Relaxed structures: Fm-3m ZrN(100) on I4/mcm CuAl2(110)

9 cells of ZrN(100) on 5 of CuAl2(110), with [001] along [001]; the film is strained by +4.6% and +2.8% in the plane and −1.1% along its normal. The learned potential PET-MAD placed the film on the substrate, for up to three pairs of terminations. DFT then relaxed up to 6 Å on each side of the interface, with the rest of the substrate held and the rest of the film rigid, and the same atoms of each slab alone.

The interface (60 Al, 30 Cu, 54 N and 54 Zr atoms), relaxed in r2SCAN+rVV10:
198
Lattice="4.7912 0 0 -2.3956 21.1777 0 0 0 38.4" pbc="T T F"
Al -0.008 0.748 6.871
Al -0.005 3.498 6.869
Al 2.387 4.984 6.871
Al 2.391 7.733 6.869
Al -0.008 9.219 6.871
Al -0.005 11.969 6.869
Al 2.387 13.455 6.871
Al 2.391 16.204 6.869
Al -0.008 17.69 6.871
Al -0.005 20.44 6.869
Al 2.391 2.121 8.12
Al -0.004 6.357 8.12
Al 2.391 10.592 8.12
Al -0.004 14.828 8.12
Al 2.391 19.064 8.12
Cu 1.195 0.005 9.005
Cu 3.589 0.005 9.008
Cu 1.194 4.24 9.008
Cu 3.59 4.241 9.005
Cu 1.195 8.476 9.005
Cu 3.589 8.476 9.008
Cu -1.201 12.712 9.005
Cu 1.194 12.711 9.008
Cu -1.202 16.947 9.008
Cu 1.195 16.948 9.005
Al -0.006 2.123 9.708
Al 2.39 6.359 9.708
Al -0.005 10.594 9.708
Al 2.39 14.83 9.708
Al -0.005 19.065 9.708
Al 2.392 0.781 11.104
Al 2.393 3.469 11.101
Al -0.003 5.017 11.104
Al -0.002 7.705 11.101
Al 2.392 9.252 11.104
Al 2.393 11.94 11.101
Al -0.003 13.488 11.104
Al -0.002 16.175 11.101
Al 2.392 17.723 11.104
Al 2.393 20.411 11.101
Al 0 2.118 12.428
Al 2.396 6.353 12.428
Al 0 10.589 12.428
Al 2.396 14.824 12.428
Al 0 19.06 12.428
Cu 1.182 4.239 13.192
Cu 3.58 4.245 13.198
Cu 1.154 8.491 13.19
Cu 3.545 8.467 13.176
Cu -1.168 12.719 13.179
Cu 1.235 12.742 13.209
Cu -1.172 16.935 13.178
Cu 1.233 16.915 13.229
Cu -1.218 21.17 13.177
Cu 1.182 21.157 13.208
Al 2.383 2.115 13.933
Al -0.021 6.366 13.961
Al 2.39 10.606 13.958
Al 0.026 14.828 14.027
Al 2.401 19.041 14.005
Al -0.037 0.749 15.268
Al -0.03 3.561 15.298
Al 2.369 4.998 15.304
Al 2.275 7.7 15.278
Al -0.121 9.237 15.263
Al 0.099 11.925 15.251
Al 0.076 17.727 15.268
Al -0.038 20.426 15.294
Al 2.51 13.342 15.367
Al 2.49 16.26 15.376
Al 2.396 2.141 16.59
Al -0.166 6.406 16.683
Al 2.308 10.641 16.702
Al 0.451 14.765 16.753
Al 2.34 18.959 16.773
Cu 3.427 8.486 17.33
Cu 1.032 8.562 17.327
Cu -0.864 16.936 17.344
Cu -1.239 21.161 17.349
Cu 1.143 4.372 17.416
Cu -0.875 12.591 17.354
Cu 1.142 21.113 17.448
Cu 3.507 4.289 17.504
Al 0.022 2.126 17.566
Al 2.886 14.764 17.659
Al 2.167 6.624 18.101
Cu 1.518 12.579 18.147
Al -0.216 10.377 18.205
Cu 1.542 16.907 18.179
Al -0.185 19.13 18.209
Zr -0.388 7.27 20.003
Zr 2.004 9.948 20.011
Zr 1.955 0.517 20.112
N 1.978 7.274 20.134
N -0.439 10.011 20.146
Zr 1.985 19.34 20.078
Zr -0.553 12.412 20.198
Zr -0.56 16.814 20.153
N -0.456 19.24 20.172
N 4.286 0.43 20.299
N 1.968 2.715 20.288
Zr 4.303 2.784 20.275
Zr 1.946 4.919 20.273
N -0.427 5.062 20.311
N 1.877 12.262 20.257
N -0.545 14.617 20.286
Zr 1.786 14.597 20.261
N 1.839 16.917 20.268
N -0.442 7.479 22.27
Zr -0.455 9.835 22.348
N 1.938 9.834 22.28
N 1.922 19.264 22.337
N 1.922 0.405 22.353
N 4.327 2.756 22.442
N 1.937 5.113 22.435
Zr 1.953 7.489 22.352
N -0.502 12.208 22.393
N 1.879 14.569 22.436
N -0.515 16.926 22.375
Zr -0.47 19.259 22.408
Zr 4.321 0.389 22.459
Zr 1.921 2.719 22.505
Zr -0.459 5.151 22.489
Zr 1.89 12.164 22.459
Zr -0.533 14.59 22.502
Zr 1.883 16.964 22.452
Zr 1.917 0.429 24.691
N 4.312 0.429 24.691
N 1.917 2.782 24.691
Zr 4.312 2.782 24.691
N -0.479 5.135 24.691
Zr 1.917 5.135 24.691
Zr -0.479 7.488 24.691
N 1.917 7.488 24.691
N -0.479 9.841 24.691
Zr 1.917 9.841 24.691
Zr -0.479 12.194 24.691
N 1.917 12.194 24.691
N -0.479 14.547 24.691
Zr 1.917 14.547 24.691
Zr -0.479 16.9 24.691
N 1.917 16.9 24.691
N -0.479 19.253 24.691
Zr 1.917 19.253 24.691
N 1.917 0.429 26.955
Zr 4.312 0.429 26.955
Zr 1.917 2.782 26.955
N 4.312 2.782 26.955
Zr -0.479 5.135 26.955
N 1.917 5.135 26.955
N -0.479 7.488 26.955
Zr 1.917 7.488 26.955
Zr -0.479 9.841 26.955
N 1.917 9.841 26.955
N -0.479 12.194 26.955
Zr 1.917 12.194 26.955
Zr -0.479 14.547 26.955
N 1.917 14.547 26.955
N -0.479 16.9 26.955
Zr 1.917 16.9 26.955
Zr -0.479 19.253 26.955
N 1.917 19.253 26.955
Zr 1.915 0.427 29.208
N 4.312 0.426 29.244
N 1.916 2.779 29.244
Zr 4.311 2.78 29.208
N -0.479 5.133 29.244
Zr 1.915 5.134 29.208
Zr -0.48 7.487 29.208
N 1.916 7.486 29.244
N -0.479 9.839 29.244
Zr 1.915 9.84 29.208
Zr -0.48 12.193 29.208
N 1.916 12.192 29.244
N -0.479 14.545 29.244
Zr 1.915 14.546 29.208
Zr -0.48 16.899 29.208
N 1.916 16.898 29.244
N -0.479 19.251 29.244
Zr 1.915 19.252 29.208
Zr 4.311 0.427 31.365
Zr 1.916 2.78 31.365
Zr -0.48 5.133 31.365
Zr 1.916 7.486 31.365
Zr -0.48 9.839 31.365
Zr 1.916 12.192 31.365
Zr -0.48 14.545 31.365
Zr 1.916 16.898 31.365
Zr -0.48 19.251 31.365
N 1.916 0.427 31.531
N 4.312 2.78 31.531
N 1.916 5.133 31.531
N -0.479 7.486 31.531
N 1.916 9.839 31.531
N -0.479 12.192 31.531
N 1.916 14.545 31.531
N -0.479 16.898 31.531
N 1.916 19.251 31.531

The strained slab of Fm-3m ZrN(100) alone (54 N and 54 Zr atoms), relaxed in r2SCAN+rVV10:
108
Lattice="4.7912 0 0 -2.3956 21.1777 0 0 0 25.6" pbc="T T F"
N 4.327 0.434 7.131
N 1.931 2.787 7.131
N -0.464 5.14 7.131
N 1.931 7.493 7.131
N -0.464 9.846 7.131
N 1.931 12.199 7.131
N -0.464 14.552 7.131
N 1.931 16.905 7.131
N -0.464 19.259 7.131
Zr 1.932 0.434 7.281
Zr 4.327 2.787 7.281
Zr 1.932 5.14 7.281
Zr -0.464 7.493 7.281
Zr 1.932 9.847 7.281
Zr -0.464 12.199 7.281
Zr 1.932 14.553 7.281
Zr -0.464 16.906 7.281
Zr 1.932 19.259 7.281
N 1.932 0.435 9.391
Zr 4.327 0.435 9.441
Zr 1.932 2.788 9.441
N 4.327 2.788 9.391
Zr -0.464 5.141 9.441
N 1.932 5.141 9.391
N -0.464 7.494 9.391
Zr 1.932 7.494 9.441
Zr -0.464 9.847 9.441
N 1.932 9.847 9.391
N -0.464 12.2 9.391
Zr 1.932 12.2 9.441
Zr -0.464 14.553 9.441
N 1.932 14.553 9.391
N -0.464 16.906 9.391
Zr 1.932 16.906 9.441
Zr -0.464 19.259 9.441
N 1.932 19.259 9.391
Zr 1.932 0.435 11.668
N 4.328 0.435 11.668
N 1.932 2.788 11.668
Zr 4.328 2.788 11.668
N -0.464 5.141 11.668
Zr 1.932 5.141 11.668
Zr -0.464 7.494 11.668
N 1.932 7.494 11.668
N -0.464 9.847 11.668
Zr 1.932 9.847 11.668
Zr -0.464 12.2 11.668
N 1.932 12.2 11.668
N -0.464 14.553 11.668
Zr 1.932 14.553 11.668
Zr -0.464 16.906 11.668
N 1.932 16.906 11.668
N -0.464 19.259 11.668
Zr 1.932 19.259 11.668
N 1.932 0.435 13.932
Zr 4.328 0.435 13.932
Zr 1.932 2.788 13.932
N 4.328 2.788 13.932
Zr -0.464 5.141 13.932
N 1.932 5.141 13.932
N -0.464 7.494 13.932
Zr 1.932 7.494 13.932
Zr -0.464 9.847 13.932
N 1.932 9.847 13.932
N -0.464 12.2 13.932
Zr 1.932 12.2 13.932
Zr -0.464 14.553 13.932
N 1.932 14.553 13.932
N -0.464 16.906 13.932
Zr 1.932 16.906 13.932
Zr -0.464 19.259 13.932
N 1.932 19.259 13.932
Zr 1.93 0.434 16.184
N 4.327 0.433 16.221
N 1.932 2.786 16.221
Zr 4.326 2.787 16.184
N -0.464 5.139 16.221
Zr 1.931 5.14 16.184
Zr -0.465 7.493 16.184
N 1.932 7.492 16.221
N -0.464 9.845 16.221
Zr 1.93 9.846 16.184
Zr -0.465 12.199 16.184
N 1.932 12.198 16.221
N -0.464 14.551 16.221
Zr 1.931 14.552 16.184
Zr -0.465 16.905 16.184
N 1.932 16.904 16.221
N -0.464 19.257 16.221
Zr 1.931 19.258 16.184
Zr 4.327 0.433 18.342
Zr 1.931 2.786 18.342
Zr -0.464 5.139 18.342
Zr 1.931 7.492 18.342
Zr -0.464 9.845 18.342
Zr 1.931 12.198 18.342
Zr -0.464 14.551 18.342
Zr 1.931 16.905 18.342
Zr -0.464 19.258 18.342
N 1.932 0.433 18.507
N 4.327 2.786 18.507
N 1.932 5.139 18.507
N -0.464 7.492 18.507
N 1.932 9.845 18.507
N -0.464 12.198 18.507
N 1.932 14.551 18.507
N -0.464 16.904 18.507
N 1.932 19.257 18.507

The interface (60 Al, 30 Cu, 54 N and 54 Zr atoms), relaxed in r2SCAN+rVV10:
198
Lattice="4.7912 0 0 -2.3956 21.1777 0 0 0 38.4" pbc="T T F"
Al -0.003 2.121 6.83
Al 2.392 6.357 6.83
Al -0.003 10.592 6.83
Al 2.392 14.828 6.83
Al -0.003 19.064 6.83
Cu 1.197 0.002 7.269
Cu 3.594 0 7.266
Cu 1.199 4.236 7.266
Cu 3.593 4.237 7.269
Cu 1.197 8.473 7.269
Cu 3.594 8.471 7.266
Cu -1.198 12.709 7.269
Cu 1.199 12.707 7.266
Cu -1.197 16.942 7.266
Cu 1.197 16.944 7.269
Al 2.395 2.119 7.979
Al 0 6.355 7.979
Al 2.395 10.59 7.979
Al 0 14.826 7.979
Al 2.395 19.061 7.979
Al -0.001 0.754 9.371
Al -0.002 3.489 9.37
Al 2.394 4.99 9.371
Al 2.394 7.725 9.37
Al -0.001 9.225 9.371
Al -0.002 11.96 9.37
Al 2.394 13.461 9.371
Al 2.394 16.196 9.37
Al -0.001 17.697 9.371
Al -0.002 20.431 9.37
Al 2.396 2.118 10.705
Al 0 6.354 10.705
Al 2.396 10.589 10.705
Al 0 14.825 10.705
Al 2.396 19.061 10.705
Cu 1.198 0 11.457
Cu 3.593 0 11.457
Cu 1.198 4.236 11.457
Cu 3.593 4.236 11.457
Cu 1.198 8.471 11.457
Cu 3.593 8.471 11.457
Cu -1.198 12.707 11.457
Cu 1.198 12.707 11.457
Cu -1.198 16.942 11.457
Cu 1.198 16.942 11.457
Al 0 2.118 12.227
Al 2.396 6.353 12.227
Al 0 10.589 12.227
Al 2.396 14.824 12.227
Al 0 19.06 12.227
Al 2.362 0.783 13.531
Al 2.363 11.925 13.532
Al -0.018 13.536 13.536
Al 2.374 20.35 13.537
Al 2.41 3.484 13.554
Al 0.045 5.011 13.557
Al 0.047 7.695 13.557
Al 2.415 9.224 13.554
Al 0.001 16.229 13.626
Al 2.396 17.655 13.625
Al -0.004 2.133 14.883
Al -0.003 10.577 14.884
Al 2.478 6.354 14.969
Al 2.348 14.881 14.955
Al -0.045 19.008 14.955
Cu 1.116 0.01 15.607
Cu 3.671 4.218 15.595
Cu 3.674 8.49 15.593
Cu -1.264 12.73 15.575
Cu 1.117 12.7 15.607
Cu 1.13 21.159 15.576
Cu 1.254 4.239 15.736
Cu 1.257 8.471 15.736
Cu -1.193 16.911 15.82
Cu 1.202 16.977 15.823
Al 2.349 2.125 16.435
Al 2.354 10.585 16.427
Al -0.03 14.784 16.612
Al 2.366 19.104 16.611
Al 0.169 6.355 16.699
Al 4.611 0.926 17.618
Al -0.179 11.787 17.619
Al 2.239 13.414 17.614
Al -0.159 20.477 17.616
Al 2.714 5.043 17.675
Al 2.716 7.667 17.674
Al 0.39 3.785 18.241
Al 0.391 8.926 18.239
Al -1.777 16.008 18.344
Al 0.619 17.881 18.344
Zr 0.731 6.356 20.16
Zr 0.751 1.565 20.286
N 0.664 3.949 20.303
Zr 3.059 3.915 20.316
N 0.665 8.757 20.302
Zr 3.06 8.793 20.315
Zr 0.752 11.144 20.286
Zr 3.192 13.337 20.282
Zr 0.727 15.628 20.265
N -1.63 15.706 20.336
N 0.764 18.179 20.337
Zr -1.668 18.257 20.265
Zr 0.798 20.55 20.282
N 3.062 1.663 20.417
N 3.119 6.354 20.411
N 3.061 11.046 20.416
N 0.71 13.439 20.428
N -1.686 20.446 20.429
N 0.701 6.354 22.436
N 0.711 1.644 22.522
Zr 0.693 4.009 22.544
N 3.094 4 22.524
Zr 3.101 6.355 22.536
Zr 0.694 8.7 22.545
N 3.095 8.709 22.523
N 0.711 11.064 22.521
N 3.119 13.408 22.52
Zr -1.667 15.765 22.536
N 0.734 15.77 22.489
N -1.661 18.114 22.49
Zr 0.729 18.121 22.536
N 0.723 20.478 22.52
Zr 3.116 1.632 22.597
Zr 3.115 11.076 22.597
Zr 0.74 13.405 22.599
Zr -1.656 20.481 22.599
Zr 0.717 1.648 24.817
N 3.113 1.648 24.817
N 0.717 4.001 24.817
Zr 3.113 4.001 24.817
Zr 0.717 6.354 24.817
N 3.113 6.354 24.817
N 0.717 8.707 24.817
Zr 3.113 8.707 24.817
Zr 0.717 11.06 24.817
N 3.113 11.06 24.817
N 0.717 13.413 24.817
Zr 3.113 13.413 24.817
N -1.679 15.766 24.817
Zr 0.717 15.766 24.817
Zr -1.679 18.12 24.817
N 0.717 18.12 24.817
N -1.679 20.473 24.817
Zr 0.717 20.473 24.817
N 0.717 1.648 27.082
Zr 3.113 1.648 27.082
Zr 0.717 4.001 27.082
N 3.113 4.001 27.082
N 0.717 6.354 27.082
Zr 3.113 6.354 27.082
Zr 0.717 8.707 27.082
N 3.113 8.707 27.082
N 0.717 11.06 27.082
Zr 3.113 11.06 27.082
Zr 0.717 13.413 27.082
N 3.113 13.413 27.082
Zr -1.679 15.766 27.082
N 0.717 15.766 27.082
N -1.679 18.12 27.082
Zr 0.717 18.12 27.082
Zr -1.679 20.473 27.082
N 0.717 20.473 27.082
Zr 0.716 1.647 29.334
Zr 3.111 4 29.334
Zr 0.716 6.353 29.334
Zr 3.111 8.706 29.334
Zr 0.716 11.059 29.334
Zr 3.111 13.412 29.334
Zr 0.715 15.765 29.334
Zr -1.68 18.118 29.334
Zr 0.716 20.471 29.334
N 3.112 1.646 29.37
N 0.717 3.999 29.37
N 3.112 6.352 29.37
N 0.717 8.705 29.37
N 3.112 11.058 29.37
N 0.717 13.411 29.37
N -1.679 15.764 29.37
N 0.717 18.117 29.37
N -1.679 20.47 29.37
Zr 3.112 1.646 31.492
Zr 0.716 3.999 31.492
Zr 3.112 6.352 31.492
Zr 0.716 8.706 31.492
Zr 3.112 11.058 31.492
Zr 0.716 13.412 31.492
Zr -1.679 15.765 31.492
Zr 0.716 18.118 31.492
Zr -1.679 20.471 31.492
N 0.717 1.646 31.657
N 3.112 3.999 31.657
N 0.717 6.352 31.657
N 3.112 8.705 31.657
N 0.717 11.058 31.657
N 3.112 13.411 31.657
N 0.717 15.764 31.657
N -1.679 18.117 31.657
N 0.717 20.471 31.657
